Relaxed surfaces of ZnHgSn2P4 (I-4)

Miller indices refer to the conventional cell with roughly a = 5.8 Å, c = 11.4 Å. A slab's termination, or an adsorbate's site, needn't be the most stable one. Unless it was free, the lattice is the bulk crystal's, which may come from another functional.

A (211) slab (5 Hg, 20 P, 10 Sn and 5 Zn atoms), relaxed in r2SCAN+rVV10 with the first 15 atoms held:
40
Lattice="7.0231 0 0 -0.0452 10.7476 0 0 0 26.5794" pbc="T T F"
P 2.423 2.27 11.19
Sn 3.466 8.438 11.533
P 1.081 9.126 11.909
Sn 2.311 4.599 12.16
P 6.989 5.459 12.53
Hg 1.155 0.76 12.788
P 5.774 1.54 13.012
Zn 6.978 7.668 13.415
P 4.734 8.409 13.7
Sn 5.822 3.829 14.043
P 3.437 4.518 14.419
Sn 4.622 10.738 14.67
P 2.322 0.85 15.04
Hg 3.466 6.899 15.298
P 1.061 7.679 15.522
Sn 4.817 4.042 7.264
P 2.258 4.003 7.399
P 0.932 0.102 7.811
P 6.904 6.975 8.318
Hg 3.105 10.316 8.503
Zn 1.868 5.897 8.736
Sn 1.154 2.401 8.964
P 5.762 2.966 9.392
Sn 0.069 9.11 9.544
Hg 5.972 5.454 10.132
P 4.811 10.089 10.165
P 3.452 6.145 10.507
Zn 4.668 1.619 10.928
Zn 2.393 3.035 16.008
P 0.12 3.771 16.269
Sn 1.106 9.911 16.639
P 5.697 10.746 16.993
Sn 0.144 6.144 17.19
Hg 5.341 2.56 17.494
P 4.857 6.963 17.539
Zn 4.267 9.153 17.94
P 3.091 3.003 18.358
Sn 3.237 5.432 18.513
P 2.134 9.151 18.883
P 1.451 7.075 19.268

A (103) slab (4 Hg, 16 P, 8 Sn and 4 Zn atoms), relaxed in r2SCAN+rVV10 with the first 12 atoms held:
32
Lattice="5.7528 0 0 -2.8764 10.3557 0 0 0 26.5804" pbc="T T F"
Sn 2.876 3.933 11.116
P 1.364 5.931 11.434
Hg 2.876 7.913 11.911
P 1.488 9.998 12.319
Zn 0 1.537 12.706
P 4.389 3.451 13.08
Sn 0 5.516 13.501
P -1.488 7.478 13.991
Sn 0 9.495 14.296
P 1.364 1.137 14.615
Hg 2.876 3.119 15.091
P 1.488 5.205 15.499
P 1.235 6.662 7.42
Sn 2.12 4.296 7.582
P 4.168 0.239 8.093
Sn 2.562 8.465 8.419
Hg -0.324 2.204 8.981
P 4.245 4.444 9.032
Zn 0.026 6.229 9.477
P -1.268 8.179 9.934
Sn 0.027 10.323 10.287
P 1.394 1.911 10.786
Zn 2.963 6.963 15.988
P 1.608 8.982 16.249
Sn 0.083 0.767 16.762
P 4.392 2.746 17.108
Sn 0.014 4.861 17.544
Hg -0.009 9.631 17.949
P 3.685 6.284 18.151
Zn 2.524 2.68 18.511
P 1.275 0.723 18.982
P 2.148 4.941 19.055

A (100) slab (4 Hg, 16 P, 8 Sn and 4 Zn atoms), relaxed in r2SCAN+rVV10:
32
Lattice="5.7528 0 0 0 11.4502 0 0 0 25.8855" pbc="T T F"
P 2.185 2.088 7.167
P 3.745 3.676 7.2
Sn 3.351 11.362 8.262
Sn 0.061 2.802 8.564
Zn 3.14 5.155 8.86
Hg 5.7 8.784 9.383
P 1.311 4.424 10.048
P 4.119 7.033 9.965
P 4.508 1.287 10.11
P 1.598 10.391 10.06
Hg 2.928 2.831 11.267
Sn 2.815 8.681 11.488
Zn 0.074 0.056 11.564
Sn 5.677 5.779 11.602
P 1.435 1.485 12.886
P 4.453 10.051 12.866
P 4.176 4.326 13.02
P 1.441 7.21 12.999
Sn 2.952 0.054 14.284
Zn 2.802 5.781 14.321
Sn 0.062 2.956 14.397
Hg 5.701 8.556 14.619
P 1.278 4.665 15.825
P 4.121 7.012 15.775
P 1.565 10.149 15.838
P 4.51 1.308 15.921
Hg 2.929 3.059 16.503
Zn 5.49 10.88 17.026
Sn 2.815 8.527 17.322
Sn 5.279 5.637 17.624
P 0.691 7.813 18.718
P 4.884 9.401 18.686

A (101) slab (3 Hg, 12 P, 6 Sn and 3 Zn atoms), relaxed in r2SCAN+rVV10 with the first 10 atoms held:
24
Lattice="5.7528 0 0 -2.8764 6.4071 0 0 0 29.1312" pbc="T T F"
Hg 2.876 2.558 11.71
P 1.364 0.601 12.28
Sn 0 5.116 12.995
P 4.265 3.213 13.732
Sn 0 1.267 14.28
P 1.512 5.672 14.94
Zn 2.876 3.824 15.566
P 1.488 1.988 16.17
Hg 0 6.382 16.851
P -1.512 4.425 17.421
P 2.264 4.218 7.593
Sn 2.794 1.647 7.821
P -1.929 5.46 8.484
Sn 0.056 3.943 9.151
P 4.468 1.861 9.775
Zn 2.845 6.387 10.434
P 1.483 4.601 11.129
Sn -0.015 2.524 18.09
P 4.296 0.598 18.922
Sn 2.965 5.096 19.474
P 1.591 3.011 20.063
Zn 2.567 0.907 20.423
Hg -0.073 4.203 21.314
P -1.705 5.903 21.639

A (121) slab (5 Hg, 20 P, 10 Sn and 5 Zn atoms), relaxed in r2SCAN+rVV10 with the first 14 atoms held:
40
Lattice="7.0231 0 0 0.0452 10.7476 0 0 0 26.4171" pbc="T T F"
Hg 1.201 9.988 11.119
P 2.244 3.807 11.431
Zn 7.023 3.079 11.747
P 1.23 7.673 12.16
Sn 5.868 6.918 12.374
P 7.012 0.883 12.663
Sn 4.667 0.01 13.002
P 5.916 4.563 13.243
Hg 3.512 3.849 13.629
P 4.6 8.416 13.941
Zn 2.356 7.688 14.257
P 3.541 1.534 14.67
Sn 1.155 0.78 14.884
P 2.345 5.492 15.173
P 3.338 10.155 7.313
P 2.591 1.485 7.543
Sn 6.888 1.504 7.557
P 1.44 6.193 8.137
Sn 1.486 8.705 8.094
Hg 6.243 5.387 9.038
P 6.739 10.104 9.004
Zn 4.556 9.345 9.276
P 5.985 2.985 9.618
Sn 3.536 2.296 9.785
P 4.681 7.096 10.129
Sn 2.376 6.129 10.483
P 3.523 0.026 10.854
Sn 7.031 4.618 15.447
P 1.189 9.17 15.789
Hg 5.681 8.743 16.206
P 6.776 2.26 16.422
Zn 4.483 1.532 16.881
P 5.802 6.189 16.993
Sn 3.498 5.254 17.466
Sn 2.84 9.046 17.672
Hg 1.589 2.548 17.957
P 4.873 10.264 18.108
Zn 0.488 6.531 18.371
P 3.802 3.064 18.647
P 2.538 7.003 19.121

A (105) slab (5 Hg, 20 P, 10 Sn and 5 Zn atoms), relaxed in r2SCAN+rVV10 with the first 15 atoms held:
40
Lattice="5.7528 0 0 -2.8764 15.4796 0 0 0 25.3269" pbc="T T F"
P 1.364 3.452 10.703
Zn 2.876 14.37 11.045
P -1.488 9.786 11.395
Hg 2.876 5.294 11.577
P 4.389 0.686 11.804
Sn 0 11.697 12.109
P 1.488 7.251 12.404
Sn 0 2.621 12.64
P -1.512 13.586 12.831
Zn 2.876 9.025 13.172
P 4.265 4.441 13.523
Hg 0 15.428 13.704
P 1.512 10.821 13.932
Sn 0 6.352 14.236
P 1.488 1.906 14.532
P 2.099 4.232 7.475
P 3.756 2.945 8.016
P 1.412 8.643 8.411
Sn 2.655 6.451 8.483
Zn -0.002 3.986 8.846
Sn -0.841 12.922 8.811
P -1.689 15.244 9.107
Hg 2.571 10.514 9.65
P -1.068 5.936 9.766
Sn 2.815 1.497 9.948
P 1.362 12.667 10.193
Sn 0.065 8.031 10.486
Sn 2.999 12.682 14.838
P 4.166 8.184 15.005
Zn 2.777 3.726 15.283
P 1.602 14.617 15.545
Hg -0.367 10.314 15.612
P 1.413 5.465 16.131
Sn 0.031 1.116 16.44
Zn -0.193 14.006 16.837
P -1.497 12.115 16.927
Sn 2.71 7.532 17.108
P 3.574 2.304 17.161
Hg -0.873 5.803 17.435
P 2.254 0.747 17.78

A (114) slab (5 Hg, 20 P, 10 Sn and 5 Zn atoms), relaxed in r2SCAN+rVV10 with the first 12 atoms held:
40
Lattice="8.1357 0 0 4.0678 9.9482 0 0 0 25.9445" pbc="T T F"
P 2.122 2.488 11.822
P 6.014 2.461 11.842
Hg 6.102 9.9 11.781
Sn 10.17 9.9 11.781
P 8.119 5.786 12.851
Zn 4.068 3.263 12.952
Sn 8.136 3.263 12.952
P 4.085 5.643 12.952
Sn 6.102 6.574 14.122
Hg 10.17 6.574 14.122
P 6.014 9.082 14.183
P 10.257 9.11 14.163
P 10.242 7.791 7.648
P 8.128 1.758 7.849
P 4.032 1.842 7.957
P 5.976 8.141 8.141
Zn 3.831 9.357 8.326
Sn 8.304 9.286 8.359
P 10.105 6.086 9.085
Sn 1.935 2.234 9.274
Hg 6.183 2.299 9.287
P 6.22 6.528 9.41
Sn 3.938 6.548 10.601
Zn 8.345 6.528 10.618
P 4.063 9.045 10.655
P 8.145 8.867 10.825
Sn 4.087 0.017 15.18
P 3.904 2.523 15.213
P 8.245 2.348 15.31
Zn 12.171 9.925 15.264
Hg 6.091 3.406 16.068
P 10.269 5.635 16.54
P 6.159 5.897 16.564
Sn 2.01 3.054 16.924
Zn 8.313 6.715 17.04
P 3.797 9.097 17.556
P 8.391 9.076 17.586
Hg 6.08 9.737 17.922
Sn 6.158 0.887 18.141
Sn 4.032 6.479 18.098

A (134) slab (7 Hg, 28 P, 14 Sn and 7 Zn atoms), relaxed in r2SCAN+rVV10 with the first 20 atoms held:
56
Lattice="7.0231 0 0 2.3109 17.571 0 0 0 26.5234" pbc="T T F"
Hg 5.822 0.62 11.746
P 7.09 2.818 11.707
Sn 3.466 9.405 11.746
P 4.633 11.626 11.852
P 3.418 1.006 12.461
Zn 6.978 7.522 12.514
P 8.104 9.618 12.501
Sn 4.622 16.307 12.514
P 4.734 7.837 13.242
Hg 3.466 5.638 13.281
Sn 8.133 14.424 13.281
P 2.276 16.645 13.387
Sn 6.978 3.755 14.049
P 1.061 6.024 13.996
Zn 4.622 12.54 14.049
P 5.748 14.637 14.036
Sn 3.466 1.871 14.817
Hg 8.133 10.657 14.817
P 2.378 12.855 14.777
P 4.633 4.092 14.923
P 5.776 3.773 7.848
Hg 1.268 3.637 7.983
Sn 3.681 16.845 8.111
Sn 4.879 1.536 8.468
P 2.444 1.597 8.804
Sn 2.346 6.121 9.105
P 3.17 8.633 9.251
P 8.357 17.13 9.306
Hg 5.447 7.912 9.358
Zn 6.988 15.321 9.924
P 4.691 15.512 10.098
Sn 5.781 4.471 10.319
P 7.167 6.583 10.369
Sn 6.895 11.05 10.614
Hg 3.429 13.39 10.622
P 7.985 13.477 10.896
Zn 2.346 2.543 11.035
P 3.39 4.674 10.983
Sn 4.57 8.791 15.502
P 5.61 11.036 15.544
Zn 8.475 16.558 15.669
P 1.325 2.754 16.042
P 2.727 14.562 16.295
Sn 1.03 6.594 16.365
P 2.203 8.812 16.383
P 4.446 0.218 16.576
Hg 5.695 15.441 16.606
Zn 4.128 5.317 16.868
P 5.731 7.361 17.271
P 1.967 4.451 17.393
Sn 8.509 13.137 17.907
Sn 5.128 11.286 18.002
Zn 1.332 9.749 18.3
P 6.167 13.607 18.459
P 6.181 8.976 18.849
P 2.764 11.422 19.105

A (134) slab (11 Hg, 44 P, 22 Sn and 11 Zn atoms), relaxed in r2SCAN+rVV10 with the first 20 atoms held:
88
Lattice="7.0231 0 0 2.3109 17.571 0 0 0 32.6649" pbc="T T F"
Sn 3.466 1.871 14.817
Hg 8.133 10.657 14.817
P 2.378 12.855 14.777
P 4.633 4.092 14.923
P 5.728 11.043 15.531
P 1.081 2.084 15.572
Sn 4.622 8.773 15.585
Zn 9.289 17.559 15.585
P 4.734 0.303 16.313
Sn 1.11 6.89 16.352
Hg 5.777 15.675 16.352
P 2.276 9.111 16.458
Zn 4.622 5.006 17.12
P 5.748 7.103 17.107
Sn 2.266 13.792 17.12
P 3.372 16.061 17.067
P 2.378 5.322 17.848
Hg 1.11 3.123 17.888
Sn 5.777 11.908 17.888
P 6.943 14.13 17.993
P 5.789 3.786 7.868
Hg 1.271 3.604 8.019
Sn 3.722 16.837 8.126
Sn 4.897 1.548 8.479
P 2.467 1.585 8.856
Sn 2.328 6.09 9.138
P 3.177 8.589 9.198
P 8.387 17.136 9.298
Hg 5.454 7.875 9.404
Zn 7.023 15.334 9.937
P 4.718 15.479 10.112
Sn 5.805 4.481 10.345
P 7.189 6.596 10.459
Sn 6.931 11.055 10.486
Hg 3.526 13.309 10.674
P 8.049 13.467 10.869
P 3.422 4.696 11.027
Zn 2.376 2.575 11.077
Hg 5.88 0.616 11.732
P 7.116 2.838 11.728
Sn 3.343 9.376 11.68
P 4.726 11.495 11.822
P 3.452 0.993 12.461
P 8.034 9.742 12.463
Sn 4.605 16.32 12.502
Zn 7.011 7.634 12.616
P 4.726 7.89 13.224
Sn 8.093 14.364 13.244
Hg 3.49 5.711 13.338
P 2.252 16.61 13.379
P 1.068 6.036 14.011
Zn 4.616 12.483 14
P 5.716 14.621 14.019
Sn 6.978 3.768 14.079
Zn 2.303 10.151 18.573
Sn 4.645 1.273 18.702
P 5.713 3.579 18.742
P 3.424 12.24 18.731
P 7.067 10.232 19.245
Sn 3.388 16.93 19.394
Hg 5.903 7.933 19.5
P 2.258 1.59 19.56
P 3.443 8.589 19.9
Zn 6.865 15.112 20.114
Sn 2.558 6.286 20.19
P 8.05 17.141 20.209
P 7.247 6.504 21.1
P 4.731 15.568 21.058
Sn 5.944 4.273 21.239
Hg 3.312 13.145 21.164
Sn 6.981 11.28 21.486
P 7.876 13.589 21.619
Zn 1.555 1.539 21.848
P 3.816 5.39 22.273
Sn 3.462 9.167 22.292
P 4.651 11.358 22.462
P 5.18 17.211 22.541
Hg 5.73 0.298 22.758
P 6.863 2.609 22.923
Zn 6.65 7.889 22.902
P 8.184 9.902 23.27
P 4.469 7.164 23.485
Sn 3.944 15.63 24.009
Sn 7.538 13.755 24.111
Zn 3.777 12.253 24.413
P 8.616 16.042 24.583
P 1.594 11.458 24.888
P 5.206 13.91 25.241

A (116) slab (6 Hg, 24 P, 12 Sn and 6 Zn atoms), relaxed in r2SCAN+rVV10 with the first 16 atoms held:
48
Lattice="8.1357 0 0 0 13.4797 0 0 0 23.4134" pbc="T T F"
Zn 0 4.863 10.595
Sn 4.068 4.863 10.595
Hg 2.034 11.603 10.595
Sn 6.102 11.603 10.595
P 4.051 7.366 10.934
P 0.017 7.207 11.009
P 2.122 0.614 11.076
P 6.014 0.583 11.09
Sn 0 1.18 12.323
Zn 4.068 1.18 12.323
Sn 2.034 7.92 12.323
Hg 6.102 7.92 12.323
P 4.085 3.524 12.736
P 8.119 3.683 12.662
P 1.946 10.38 12.818
P 6.189 10.411 12.804
P 0.051 1.345 7.248
P 4.025 1.349 7.328
Sn 5.247 5.737 7.289
P 2.059 8.32 7.328
Sn 4.98 12.553 7.404
P 6.018 8.087 7.476
Zn 7.766 12.681 7.737
Hg 2.125 5.987 7.864
Sn 2.004 1.633 8.739
Hg 6.161 1.865 8.75
Zn 4.01 8.606 8.742
Sn 8.122 8.492 8.753
P 4.075 10.964 9.247
P 6.184 4.367 9.306
P 8.131 11.001 9.26
P 1.942 4.12 9.418
Hg 2.03 4.128 14.111
Sn 6.174 4.057 14.13
Zn 8.097 10.826 14.091
Sn 4.113 10.931 14.118
P 8.114 13.193 14.435
P 4 0.051 14.483
P 5.911 6.523 14.549
P 2.075 6.775 14.65
Sn 7.929 7.709 15.326
Hg 6.103 0.936 15.434
Sn 1.853 0.957 15.443
Zn 4.114 7.77 15.356
P 7.145 9.885 16.193
P 4.923 9.762 16.261
P 1.038 3.122 16.4
P 6.992 3.061 16.407

A (114) slab (5 Hg, 20 P, 10 Sn and 5 Zn atoms), relaxed in r2SCAN+rVV10 with the first 16 atoms held:
40
Lattice="8.1357 0 0 4.0678 9.9482 0 0 0 24.8146" pbc="T T F"
P 8.119 5.818 10.551
Zn 4.068 3.295 10.652
Sn 8.136 3.295 10.652
P 4.085 5.675 10.652
Sn 6.102 6.605 11.822
Hg 10.17 6.605 11.822
P 6.014 9.114 11.882
P 10.257 9.142 11.863
P 4.051 2.491 12.892
P 8.153 2.348 12.993
Zn 4.068 9.916 12.993
Sn 8.136 9.916 12.993
Sn 2.034 3.279 14.163
Hg 6.102 3.279 14.163
P 6.189 5.815 14.204
P 10.082 5.787 14.223
P 6.139 6.131 6.845
P 10.082 6.211 7.028
Sn 9.419 3.857 7.333
Hg 6.169 3.942 7.789
P 8.125 9.043 8.093
P 4.044 9.211 8.082
Sn 4.118 6.7 8.293
Zn 8.02 6.712 8.296
P 2.111 2.603 9.431
Sn 10.112 9.736 9.413
Hg 6.108 9.94 9.414
P 6.006 2.348 9.614
P 3.862 9.102 15.241
Sn 4.12 6.581 15.372
Zn 8.064 6.614 15.358
P 8.222 8.991 15.374
Hg 1.969 0.011 16.017
P 5.925 2.166 16.538
P 2.061 2.574 16.639
Sn 10.157 9.561 17.013
Zn 4.192 3.609 17.113
Sn 7.865 3.603 17.062
P 7.12 5.895 17.591
P 4.906 5.758 17.68

A (114) slab (5 Hg, 20 P, 10 Sn and 5 Zn atoms), relaxed in r2SCAN+rVV10 with the first 16 atoms held:
40
Lattice="8.1357 0 0 4.0678 9.9482 0 0 0 24.8146" pbc="T T F"
P 8.119 5.818 10.551
Zn 4.068 3.295 10.652
Sn 8.136 3.295 10.652
P 4.085 5.675 10.652
Sn 6.102 6.605 11.822
Hg 10.17 6.605 11.822
P 6.014 9.114 11.882
P 10.257 9.142 11.863
P 4.051 2.491 12.892
P 8.153 2.348 12.993
Zn 4.068 9.916 12.993
Sn 8.136 9.916 12.993
Sn 2.034 3.279 14.163
Hg 6.102 3.279 14.163
P 6.189 5.815 14.204
P 10.082 5.787 14.223
P 6.112 6.111 6.837
P 10.088 6.12 7.022
Sn 9.352 3.783 7.294
Hg 6.144 3.926 7.782
P 4.012 9.197 8.062
Zn 8.027 6.642 8.246
Sn 4.091 6.679 8.277
P 8.042 8.97 8.354
Hg 1.916 0.064 9.418
P 2.11 2.624 9.439
Sn 10.133 9.746 9.411
P 6 2.348 9.623
P 3.864 9.104 15.239
Sn 4.118 6.582 15.368
Zn 8.065 6.615 15.355
P 8.218 8.992 15.373
Hg 1.969 0.025 16.02
P 5.927 2.175 16.545
P 2.062 2.58 16.642
Sn 10.156 9.568 16.999
Zn 4.193 3.615 17.116
Sn 7.866 3.608 17.07
P 7.12 5.904 17.586
P 4.906 5.767 17.679

A (101) slab (6 Hg, 24 P, 12 Sn and 6 Zn atoms), relaxed in r2SCAN+rVV10 with the first 22 atoms held:
48
Lattice="5.7528 0 0 0 12.8141 0 0 0 29.7014" pbc="T T F"
P 1.488 1.988 11.599
P 4.365 8.395 11.599
Hg 0 6.382 12.28
Hg 2.876 12.789 12.28
P 4.241 4.425 12.851
P 1.364 10.832 12.851
Sn 0 2.533 13.566
Sn 2.876 8.94 13.566
P 4.265 0.63 14.302
P 1.388 7.037 14.302
Sn 2.876 5.091 14.851
Sn 0 11.498 14.851
P 1.512 3.089 15.51
P 4.389 9.496 15.51
Zn 2.876 1.242 16.136
Zn 0 7.649 16.136
P 4.365 5.812 16.74
P 1.488 12.22 16.74
Hg 0 3.8 17.421
Hg 2.876 10.207 17.421
P 4.241 1.842 17.991
P 1.364 8.249 17.991
P 1.112 0.487 7.6
Hg 2.798 2.153 8.018
Sn 0.397 5.328 8.101
P 5.197 7.967 8.07
Sn 2.7 11.251 8.096
P 0.976 9.2 9.132
P 4.459 3.426 9.222
Sn 3.013 7.677 9.639
Sn 5.677 1.211 9.717
P 4.213 12.016 10.267
P 1.609 5.678 10.354
Zn 2.894 3.832 10.969
Zn 5.657 10.278 11.006
Sn 2.841 6.387 18.665
Sn 0.042 12.782 18.692
P 4.513 10.782 19.429
P 1.293 4.537 19.558
Sn 2.893 2.532 20.044
Sn 0.238 8.809 20.124
P 1.658 0.293 20.687
P 3.98 7.311 20.796
Zn 2.744 10.863 20.885
Zn 5.185 5.058 21.01
P 2.306 8.696 21.745
Hg 5.729 1.665 21.796
P 4.055 3.345 22.146

A (102) slab (6 Hg, 24 P, 12 Sn and 6 Zn atoms), relaxed in r2SCAN+rVV10 with the first 16 atoms held:
48
Lattice="5.7528 0 0 0 16.2323 0 0 0 24.5998" pbc="T T F"
P 1.364 16.214 11.198
Hg 2.876 2.019 11.277
P 1.488 4.144 11.268
Zn 2.876 6.077 11.277
P 1.512 8.027 11.269
Sn 2.876 10.135 11.277
Sn 2.876 14.193 11.277
P 1.388 12.155 11.373
P 4.241 6.059 13.227
Sn 0 4.038 13.306
Hg 0 8.097 13.306
P 4.365 10.222 13.297
Zn 0 12.155 13.306
P 4.389 14.105 13.298
Sn 0 16.213 13.306
P 4.265 2 13.402
P 1.4 12.069 6.825
P 1.195 8.28 6.969
P 1.334 3.99 7.056
P 1.239 16.185 7.137
Hg 2.474 6.254 7.591
Zn 2.459 10.13 7.627
Sn 2.477 14.071 7.632
Sn 2.543 1.959 7.784
Hg 0.149 12.125 9.094
Sn 0.017 4.116 9.21
Sn 0.041 8.142 9.164
P 4.256 10.166 9.16
P 4.373 14.239 9.248
Zn 0.001 16.163 9.225
P 4.49 1.927 9.285
P 4.276 6.109 9.339
P 1.438 12.166 15.209
P 1.514 0.079 15.338
Sn 2.864 10.064 15.333
Zn 2.921 2.055 15.41
P 1.49 3.947 15.361
Sn 2.93 6.038 15.431
P 1.395 8.051 15.422
Hg 2.946 14.205 15.432
Sn 5.331 0.05 16.933
Zn 5.354 8.048 16.896
Sn 5.412 12.122 16.909
Hg 5.272 4.017 17.005
P 4.192 10.056 17.485
P 3.967 1.929 17.574
P 4.162 6.187 17.575
P 4.274 14.154 17.729
